Relaxed structures from a DFT study of the etch step (*Si)SiH(OH)2 → *SiH + Si(OH)2(g) (Si(OH)2 leaving) on Si(111), with one H on each top Si atom

They can include metastable forms and reference structures, such as a clean host or a free molecule. Learned potentials proposed many of the starting structures, and made any amorphous part.

A slab (18 H and 54 Si atoms), relaxed in r2SCAN+rVV10 with the first 27 atoms held:
72
Lattice="11.531 0 0 -5.7655 9.9861 0 0 0 25" pbc="T T F"
H 1.922 1.11 6
H 5.765 1.11 6
H 9.609 1.11 6
H 0 4.438 6
H 3.844 4.438 6
H 7.687 4.438 6
H -1.922 7.767 6
H 1.922 7.767 6
H 5.766 7.767 6
Si 1.922 1.11 7.496
Si 5.765 1.11 7.496
Si 9.609 1.11 7.496
Si 0 4.438 7.496
Si 3.844 4.438 7.496
Si 7.687 4.438 7.496
Si -1.922 7.767 7.496
Si 1.922 7.767 7.496
Si 5.766 7.767 7.496
Si 0 0 8.28
Si 3.844 0 8.28
Si 7.687 0 8.28
Si -1.922 3.329 8.28
Si 1.922 3.329 8.28
Si 5.766 3.329 8.28
Si -3.844 6.657 8.28
Si 0 6.657 8.28
Si 3.844 6.657 8.28
Si 0 0 10.629
Si 3.844 0 10.629
Si 7.688 0 10.629
Si -1.922 3.329 10.629
Si 1.922 3.328 10.629
Si 5.766 3.329 10.629
Si -3.843 6.657 10.629
Si 0 6.657 10.629
Si 3.844 6.657 10.629
Si 0.001 2.219 11.416
Si 3.844 2.219 11.416
Si 7.688 2.219 11.416
Si -1.921 5.547 11.416
Si 1.923 5.548 11.416
Si 5.766 5.547 11.415
Si -3.843 8.876 11.416
Si 0.001 8.876 11.416
Si 3.844 8.876 11.416
Si 0 2.219 13.767
Si 3.845 2.218 13.769
Si 7.688 2.219 13.767
Si -1.921 5.547 13.768
Si 1.922 5.548 13.767
Si 5.767 5.547 13.767
Si -3.843 8.876 13.767
Si 0 8.877 13.767
Si 3.845 8.877 13.768
Si 1.923 1.109 14.529
Si 5.767 1.109 14.53
Si 9.61 1.109 14.53
Si 0.001 4.437 14.529
Si 3.845 4.438 14.529
Si 7.688 4.437 14.53
Si -1.92 7.766 14.53
Si 1.923 7.766 14.528
Si 5.767 7.766 14.529
H 1.921 1.108 16.025
H 5.769 1.107 16.026
H 9.61 1.11 16.026
H 0.001 4.437 16.025
H 3.846 4.44 16.024
H 7.687 4.437 16.026
H -1.92 7.767 16.025
H 1.922 7.767 16.023
H 5.768 7.765 16.024

A molecule (2 H, 2 O and 1 Si atoms), relaxed in r2SCAN+rVV10:
5
pbc="F F F"
Si -0.972 0.151 0.112
O 0.489 0.928 -0.019
H 0.467 1.887 0.019
O -0.465 -1.405 -0.002
H 0.481 -1.561 -0.111
